Relaxed structures: amorphous Sn71Ga22Ge7 oxide

A learned potential made each cell by melting and quenching, and DFT then relaxed it at 0 K.

A cell of the glass, with its volume free (Ga8Ge2O66Sn25), relaxed in r2SCAN+rVV10:
101
Lattice="10.7333 0 0 0 10.7333 0 0 0 10.7333" pbc="T T T"
O 4.411 2.265 0.123
Sn 10.142 7.094 0.111
O 2.113 3.163 0.212
O 9.574 9.004 0.45
Ga 7.786 9.827 0.379
Ga 6.774 6.605 0.544
O 1.631 9.285 0.591
O 6.204 0.235 0.719
Sn 4.822 9.567 0.702
O 8.845 0.533 0.93
O 6.757 2.898 0.918
O 6.588 8.468 0.959
Sn 0.374 3.674 1.117
Sn 3.591 4.185 1.059
O 8.555 6.366 1.073
Sn 0.055 10.522 1.057
Sn 2.493 7.667 1.611
Ga 5.271 1.614 1.698
Sn 8.431 2.338 1.733
O 0.679 6.837 1.771
O 0.55 1.631 1.896
O 3.902 0.202 2.028
O 3.595 5.99 1.99
O 9.444 4.071 2.184
O 6.422 5.818 2.19
O 4.481 3.217 2.544
O 4.352 8.419 2.516
O 1.713 4.087 2.587
Sn 8.471 5.855 3.126
O 10.469 10.163 3.111
O 6.467 1.756 3.193
O 1.904 8.674 3.247
Sn 5.018 6.607 3.377
O 9.344 7.756 3.44
O 8.977 1.736 3.578
Ga 0.469 7.26 3.734
Ga 5.789 3.504 3.84
Sn 3.342 10.016 3.751
Sn 0.207 1.264 3.855
O 7.623 4.142 3.951
O 10.291 5.605 4.242
O 2.137 6.358 4.408
O 2.147 0.846 4.476
Sn 1.247 4.516 4.481
O 6.874 6.976 4.48
O 7.651 9.867 4.462
O 5.161 10.2 4.595
O 5.073 5.022 4.652
Sn 9.525 9.287 4.816
Sn 6.583 0.868 5.001
O 10.721 2.996 4.962
Ga 8.793 3.086 5.033
O 4.521 7.546 5.144
O 5.17 2.416 5.372
O 0.414 8.158 5.504
Sn 6.293 8.71 5.497
O 10.505 0.234 5.645
O 2.887 9.416 5.715
O 7.876 1.868 6.038
O 2.348 4.025 6.037
Ga 6.209 5.765 6.055
Sn 2.714 7.452 6.062
Sn 1.631 0.059 6.397
O 7.784 4.852 6.386
Sn 3.936 3.183 6.695
O 8.835 8.546 6.677
O 6.518 10.422 6.79
O 6.36 7.457 7.046
O 1.408 6.387 7.119
O 4.843 5.148 7.276
O 2.802 1.297 7.395
Sn 10.458 7.674 7.532
O 9.394 3.041 7.642
O 10.027 5.553 7.813
O 1.091 9.443 7.82
Ge 8.559 4.525 7.92
O 3.538 7.809 7.999
Ge 7.542 0.358 8.103
O 9.281 0.33 8.347
Ga 7.423 8.015 8.454
O 1.218 3.044 8.572
O 4.249 2.98 8.608
O 6.781 1.751 8.732
Sn 1.118 5.062 8.689
Sn 10.26 1.921 9.005
Sn 4.473 6.231 8.978
O 9.029 7.443 9.089
O 7.424 4.567 9.234
O 7.218 9.698 9.243
O 0.851 7.476 9.412
Sn 2.331 8.945 9.355
Sn 2.813 1.729 9.533
O 6.21 7.033 9.559
O 2.801 5.435 9.68
Sn 6.024 3.193 9.795
O 3.616 10.49 9.774
O 0.929 0.735 9.943
O 0.119 5.176 10.465
O 5.128 4.919 10.574
O 9.661 2.768 10.698
O 3.72 7.948 10.661

A cell of the glass, with its volume free (Ga8Ge3O68Sn25), relaxed in r2SCAN+rVV10:
104
Lattice="10.8882 0 0 0 10.8882 0 0 0 10.8882" pbc="T T T"
O 5.422 7.242 0.135
O 10.737 4.617 0.238
O 4.836 3.235 0.428
O 2.982 5.29 0.441
O 8.189 3.448 0.465
Sn 5.273 9.367 0.565
Sn 5.206 5.3 0.728
O 1.014 8.994 0.769
Sn 6.656 2.068 0.935
O 5.327 0.53 1.194
Sn 9.021 5.168 1.228
Sn 0.53 0.02 1.325
O 2.472 0.673 1.682
O 7.031 5.683 1.711
O 10.701 1.888 1.773
Sn 3.84 2.108 1.831
O 0.888 6.315 1.849
O 6.867 9.053 1.848
O 9.743 9.807 1.895
O 9.177 7.008 1.999
O 8.034 1.278 2.188
Ge 2.477 5.652 2.183
O 3.954 8.955 2.186
Sn 10.856 8.041 2.26
O 4.252 5.893 2.43
Ga 7.382 7.361 2.628
O 5.649 2.805 2.676
O 2.5 3.801 2.672
O 9.46 4.241 2.972
Sn 8.036 10.303 3.002
O 1.095 9.935 3.118
Sn 9.377 2.383 3.477
Ga 4.244 7.579 3.509
Sn 3.076 10.308 3.484
O 3.935 1.196 3.707
O 2.474 6.95 3.716
O 5.987 7.14 3.86
O 8.375 8.546 3.932
O 9.587 0.494 4.158
O 6.57 0.022 4.32
O 10.875 8.021 4.353
Sn 5.72 1.933 4.474
Ge 2.21 3.517 4.455
O 1.296 2.042 4.597
O 7.583 2.732 4.604
O 4.247 9.176 4.741
Sn 0.073 10.116 4.943
O 1.205 4.822 5.006
O 3.848 3.427 5.134
O 8.037 6.052 5.356
Sn 1.239 6.733 5.383
O 1.974 10.487 5.408
O 9.814 3.338 5.729
O 4.116 6.334 5.824
Sn 6.105 6.549 5.779
Sn 8.881 7.888 5.805
Sn 5.67 9.978 5.99
Sn 7.992 4.087 6.071
O 6.025 4.547 6.06
O 6.86 8.399 6.108
O 5.112 1.08 6.216
Ga 1.84 1.241 6.272
O 9.772 9.573 6.396
O 10.363 6.724 6.564
Ga 4.243 4.376 6.712
O 1.959 7.812 6.793
O 1.907 3.016 7.05
O 0.131 1.052 7.188
Sn 10.813 3.146 7.407
O 7.432 2.728 7.521
O 6.958 10.68 7.503
Sn 3.662 7.265 7.63
O 4.302 9.298 7.557
O 2.761 0.852 7.865
O 8.545 4.964 7.892
O 5.662 6.806 7.872
O 3.14 5.235 7.968
Sn 5.958 1.484 8.112
O 4.645 3.083 8.072
O 8.387 7.801 8.121
O 0.359 4.9 8.311
Ga 2.987 2.544 8.602
Sn 9.897 6.429 8.561
Ga 8.009 9.661 8.642
Ga 0.127 10.821 8.691
O 1.648 9.71 8.774
Ge 3.463 10.347 8.778
O 9.762 2.724 9.124
Sn 7.854 3.671 9.322
O 4.692 0.619 9.362
O 9.525 10.168 9.404
Sn 6.819 7.004 9.521
O 3.011 7.166 9.523
Sn 1.874 5.391 9.63
O 6.288 4.977 9.843
O 0.507 7.012 9.763
O 7.002 1.852 9.855
O 1.909 3.247 9.923
O 6.715 9.058 9.875
Ga 1.792 8.421 10.108
O 8.627 6.171 10.216
O 0.629 0.841 10.346
O 3.547 9.515 10.387
Sn 0.062 2.724 10.788

A cell of the glass, with its volume free (Ga8Ge2O66Sn25), relaxed in r2SCAN+rVV10:
101
Lattice="10.9362 0 0 0 10.9362 0 0 0 10.9362" pbc="T T T"
O 8.214 3.491 0.001
Sn 9.271 5.458 0.25
Sn 6.25 4.188 0.304
O 2.564 7.62 0.291
Ga 10.106 0.437 0.518
Sn 6.174 7.403 0.61
O 4.939 5.762 0.677
O 9.683 7.44 0.76
O 7.378 9.044 0.781
O 10.782 4.339 0.899
O 1.812 2.701 1.276
O 4.194 1.538 1.446
Sn 4.349 10.356 1.505
O 4.714 8.404 1.648
Sn 3.394 6.6 1.796
O 9.831 10.147 1.882
O 9.929 1.776 2.049
O 6.518 3.372 2.129
O 8.704 4.971 2.196
Sn 8.755 8.482 2.201
Ga 8.49 3.033 2.341
Ga 0.907 4.064 2.389
O 7.099 7.203 2.481
Sn 2.689 1.795 2.81
O 2.322 5.208 2.754
O 2.646 10.65 2.778
O 5.483 0.037 3.21
O 2.434 7.684 3.246
O 7.759 1.422 3.266
O 4.672 6.069 3.408
Sn 9.508 0.359 3.524
Sn 5.84 2.075 3.518
O 1.121 2.636 3.709
O 9.686 7.413 3.657
O 8.166 9.679 3.743
Ge 6.029 6.963 3.917
O 0.162 5.009 3.977
O 4.015 2.483 4.074
Sn 9.127 5.513 4.132
Sn 1.89 9.329 4.144
O 10.895 9.828 4.211
O 8.707 3.566 4.26
Ga 1.803 6.138 4.398
O 5.508 8.475 4.632
Sn 6.501 10.148 4.78
O 7.287 6.151 4.933
O 10.244 1.332 5.189
Ga 0.732 3.516 5.297
O 6.546 2.501 5.439
O 1.253 7.746 5.394
Sn 10.21 8.27 5.459
O 2.219 10.649 5.645
O 2.144 4.765 5.669
O 7.951 0.276 5.802
Sn 8.586 2.396 5.923
O 5.155 0.174 6.046
O 9.897 6.344 6.033
O 8.279 8.489 6.286
O 10.137 3.691 6.433
O 1.572 2.362 6.616
Sn 0.546 0.612 6.786
Ga 7.528 6.771 6.763
O 10.54 9.71 6.876
O 5.831 7.324 7.028
O 4.599 3.534 7.134
Sn 5.78 1.945 7.244
Sn 3.567 10.555 7.162
Sn 2.736 3.882 7.477
Sn 8.634 10.173 7.454
O 9.72 1.044 7.814
O 7.645 2.59 7.814
Sn 10.115 5.257 7.784
O 8.139 5.481 7.843
O 3.66 8.862 8.088
O 1.296 5.19 8.152
O 6.889 10.831 8.215
O 1.844 10.928 8.225
O 4.432 0.964 8.38
Ge 4.837 7.587 8.377
O 3.812 6.214 8.71
O 1.043 8.183 9.075
O 10.229 3.819 9.197
O 8.679 9.027 9.152
O 2.556 2.703 9.287
Sn 8.986 2.25 9.403
O 10.197 6.372 9.549
Sn 2.04 6.527 9.625
O 5.808 8.255 9.737
Ga 1.692 9.834 9.77
O 5.406 2.948 10.014
Ga 10.217 8.269 9.999
Sn 7.079 10.107 10.056
Sn 4.002 1.545 10.282
O 10.816 1.707 10.315
Sn 1.015 3.371 10.437
O 8.412 0.66 10.535
O 0.017 9.947 10.527
O 2.152 4.975 10.792
O 7.322 5.905 10.772
O 2.938 10.743 10.814
O 5.509 0.047 10.888

A cell of the glass, with its volume free (Ga8Ge2O66Sn25), relaxed in r2SCAN+rVV10:
101
Lattice="10.6902 0 0 0 10.6902 0 0 0 10.6902" pbc="T T T"
Sn 9.535 10.481 0.112
O 0.947 10.652 0.076
O 9.831 3.803 0.252
Sn 2.687 4.259 0.524
O 3.612 8.587 0.464
O 4.107 0.624 0.648
O 3.998 5.765 0.688
O 0.542 7.048 0.697
Sn 7.676 7.91 0.733
O 6.496 9.76 0.89
Sn 8.077 2.721 1.021
Ga 10.248 5.497 1.037
Sn 2.246 0.817 1.374
O 9.492 8.924 1.395
O 8.544 6.207 1.45
O 6.219 4.441 1.601
O 9.126 1.034 1.766
O 1.183 4.701 1.752
O 6.198 7.18 1.904
Sn 4.103 7.341 1.943
O 6.271 1.946 2.076
Ge 0.522 8.146 2.082
Sn 5.361 0.139 2.199
O 3.461 3.427 2.299
O 0.952 1.936 2.418
O 8.496 3.895 2.658
O 2.279 7.905 2.671
O 1.015 9.967 2.716
Ga 7.181 5.67 2.78
Ga 5.251 3.324 2.96
O 4.602 9.064 3.048
O 3.355 0.556 3.072
Ga 10.381 0.652 3.091
Sn 1.673 3.582 3.41
O 10.505 7.343 3.471
O 4.561 6.783 3.86
O 6.497 10.318 3.875
O 6.096 4.67 4.001
Sn 2.769 9.482 4.031
O 9.377 10.043 4.027
O 7.614 7.169 4.101
O 10.55 4.257 4.212
Ge 8.921 3.433 4.315
O 9.889 1.852 4.529
O 2.212 5.21 4.476
Sn 5.988 8.346 4.503
O 7.449 2.344 4.717
O 4.73 2.626 4.748
Sn 9.309 8.096 4.811
Sn 7.994 0.453 5.001
O 1.828 2.36 5.04
Ga 3.477 6.383 5.311
O 2.317 8.034 5.377
O 8.211 4.557 5.538
O 3.892 10.347 5.516
Ga 0.725 5.192 5.625
Sn 6.098 3.885 5.838
O 7.694 9.217 5.781
Sn 3.451 1.536 5.863
O 10.103 6.456 6.043
O 5.149 7.637 6.171
O 4.3 4.926 6.324
Sn 0.176 1.886 6.421
O 10.334 8.889 6.432
O 1.524 0.411 6.652
O 9.153 0.742 6.688
Ga 1.119 7.796 6.817
O 0.511 3.832 6.914
O 1.983 6.083 6.91
O 6.018 2.46 7.187
Sn 8.7 5.49 7.313
O 6.662 5.23 7.492
O 8.014 7.479 7.579
Sn 8.719 9.434 7.637
O 3.28 2.554 7.67
O 8.866 3.337 7.875
Sn 6.032 7.128 7.909
Sn 3.176 4.746 7.966
O 7.235 0.016 8.059
O 1.747 8.599 8.38
Sn 7.434 2.061 8.497
O 0.41 1.857 8.559
O 4.131 6.538 8.64
Sn 1.272 10.681 8.634
O 9.914 5.653 8.844
O 5.39 8.89 8.751
O 10.148 9.944 8.92
O 3.249 10.636 8.913
Sn 10.563 3.76 9.022
Sn 3.516 8.456 9.251
O 1.758 4.647 9.427
Sn 3.994 1.748 9.488
O 5.873 1.272 9.667
O 4.328 3.884 9.651
Ga 6.409 10.149 9.7
O 8.084 9.096 9.848
O 6.656 6.695 9.916
O 7.173 3.566 10.043
O 8.512 1.391 10.114
Sn 5.823 5.001 10.469
O 2.375 2.335 10.622

A cell of the glass, with its volume free (Ga6Ge3O63Sn24), relaxed in r2SCAN+rVV10:
96
Lattice="10.7032 0 0 0 10.7032 0 0 0 10.7032" pbc="T T T"
O 5.187 8.566 0.132
O 2.15 8.089 0.224
O 0.331 0.749 0.502
O 3.217 10.701 0.478
O 8.162 1.619 0.83
O 7.53 8.62 1.028
O 2.013 3.707 1.058
O 3.844 6.382 1.109
Sn 3.928 4.363 1.35
Sn 6.361 2.268 1.412
O 9.074 6.439 1.64
Sn 9.529 8.498 1.708
O 5.945 0.271 1.942
O 1.084 6.107 1.926
O 5.861 4.183 2.014
Ga 5.85 8.307 1.977
O 0.793 9.248 1.963
O 4.209 2.29 2.196
O 10.337 2.82 2.343
Sn 2.329 7.62 2.252
O 9.129 10.337 2.41
Sn 3.895 0.17 2.451
Sn 0.248 0.758 2.479
O 4.005 8.818 2.556
Sn 0.947 4.363 2.767
O 6.486 6.763 2.991
O 2.134 0.826 3.165
O 7.41 2.015 3.39
O 3.654 4.659 3.364
Sn 7.502 0.04 3.501
Sn 8.601 6.239 3.62
O 9.698 7.921 3.69
O 6.356 9.146 3.658
Sn 5.655 5.089 3.876
Sn 9.079 3.013 4.012
O 7.639 4.564 4.038
O 10.112 4.842 3.998
Sn 3.708 2.695 4.193
O 1.99 7.49 4.192
O 4.614 0.795 4.315
O 10.09 1.163 4.28
O 1.721 3.35 4.395
Ga 0.409 7.845 4.955
O 5.485 3.491 5.109
Sn 6.037 7.913 5.188
O 4.917 6.359 5.26
O 8.288 10.166 5.3
O 7.811 7.021 5.414
Ga 10.129 0.082 5.856
O 8.755 2.899 5.983
O 3.332 2.265 6.141
O 0.467 9.292 6.11
O 10.311 6.607 6.166
O 2.915 10.041 6.18
Sn 4.463 0.49 6.32
Ga 1.596 2.869 6.259
O 5.682 9.393 6.461
O 6.391 1.197 6.568
O 0.447 1.547 6.651
Sn 6.874 3.191 6.671
Ga 8.576 6.605 7.126
Sn 7.432 10.192 7.214
O 2.197 7.488 7.286
O 1.071 4.174 7.45
O 7.335 5.135 7.427
Ge 2.022 9.246 7.42
O 9.207 0.252 7.571
Ga 9.67 2.089 7.624
Sn 0.877 6.122 7.661
O 7.865 8.205 7.904
O 5.376 3.523 8.015
O 4.3 0.914 8.297
O 8.072 2.655 8.412
O 9.823 6.153 8.625
O 1.029 9.951 8.681
O 3.561 9.001 8.802
O 5.353 6.729 9.019
O 2.608 2.566 9.135
O 6.605 10.088 9.133
Ge 4.345 2.588 9.157
Sn 6.302 4.974 9.218
O 10.547 2.519 9.277
O 2.025 5.747 9.379
Sn 1.296 3.847 9.806
Sn 6.979 8.192 9.782
Sn 4.708 10.386 9.842
Sn 3.571 7.188 9.86
O 7.703 6.336 10.042
O 4.483 4.226 10.138
Sn 8.871 2.911 10.289
O 5.27 1.669 10.425
Ge 9.468 6.272 10.485
O 10 7.998 10.515
O 7.157 3.86 10.618
Sn 1.377 9.909 10.611
O 10.151 4.602 10.695

A cell of the glass, with its volume free (Ga8Ge3O66Sn24), relaxed in r2SCAN+rVV10:
101
Lattice="10.842 0 0 0 10.842 0 0 0 10.842" pbc="T T T"
Sn 3.134 8.198 0.049
Sn 0.832 10.481 0.067
Sn 1.592 5.501 0.479
O 8.024 4.034 0.557
Sn 6.108 4.632 0.557
Ga 8.881 2.379 0.728
O 2.292 3.644 0.666
O 1.271 7.448 0.757
O 1.247 1.417 0.924
Sn 6.299 10.661 0.86
O 7.41 8.993 1.123
Ga 4.106 2.532 1.216
O 2.54 9.758 1.185
O 8.01 0.82 1.272
O 10.754 4.512 1.368
O 6.755 6.429 1.516
Sn 8.999 5.418 1.762
O 10.64 10.244 1.809
O 4.019 7.547 1.918
O 5.364 1.289 1.955
O 4.796 4.244 1.975
Sn 0.929 2.915 2.273
O 9.737 2.249 2.417
Ga 10.695 8.553 2.441
O 5.379 9.64 2.497
O 2.184 5.416 2.552
O 10.096 6.807 2.712
Sn 9.078 0.345 2.988
O 3.022 2.715 2.96
Sn 5.833 7.68 2.996
Sn 3.108 9.044 3.006
O 7.938 4.511 3.144
O 3.327 0.034 3.598
Ga 5.326 0.381 3.629
O 1.357 8.238 3.551
O 9.339 9.274 3.606
Sn 3.722 4.577 3.736
Sn 0.881 6.213 3.937
O 7.187 0.13 4.025
O 0.817 1.795 4.007
O 0.278 4.295 3.995
O 5.176 6.063 4.179
O 7.413 7.182 4.308
O 4.464 8.486 4.525
O 5.426 3.692 4.739
Sn 6.974 5.09 4.732
Sn 2.666 1.517 4.75
O 9.394 1.075 4.934
O 2.659 6.084 4.933
Ga 8.878 8.131 4.95
Sn 10.238 2.893 5.095
O 4.695 1.267 5.166
O 10.454 7.183 5.326
O 2.825 3.471 5.429
O 8.87 4.326 5.684
Sn 7.818 0.296 6.015
Sn 4.005 7.193 5.989
O 7.228 2.229 6.125
Ge 5.522 2.522 6.116
O 1.965 0.772 6.373
O 8.566 9.179 6.407
O 6.615 5.054 6.714
O 2.548 8.37 6.8
O 6.166 10.454 6.786
O 0.218 2.938 6.94
O 0.854 5.639 7.01
Sn 0.713 7.584 6.975
Sn 2.157 4.202 7.161
O 0.298 9.558 7.23
Ge 8.136 4.403 7.333
O 3.793 5.531 7.256
O 4.841 2.704 7.688
O 5.079 7.723 7.676
O 8.961 0.513 7.758
Sn 2.138 10.338 7.804
O 8.688 5.854 8.153
Sn 9.374 9.443 8.337
Sn 10.106 1.977 8.45
O 8.454 3.147 8.444
Sn 5.653 9.592 8.444
O 4.007 10.768 8.356
O 10.417 7.657 8.671
Ga 4.602 6.206 8.759
O 2.464 3.429 8.865
O 7.522 8.714 8.974
O 1.06 0.902 9.051
Ga 4.786 1.665 9.226
Ge 9.882 6.127 9.371
O 1.966 9.267 9.569
O 0.42 5.176 9.692
O 6.145 0.36 9.78
O 6.121 5.937 9.816
O 3.274 6.328 10.105
O 9.909 10.065 10.113
Ga 1.917 2.291 10.173
O 10.188 2.365 10.341
O 5.124 8.644 10.296
O 5.337 3.076 10.529
O 3.529 1.402 10.595
Sn 7.075 7.621 10.604
O 8.934 6.612 10.839
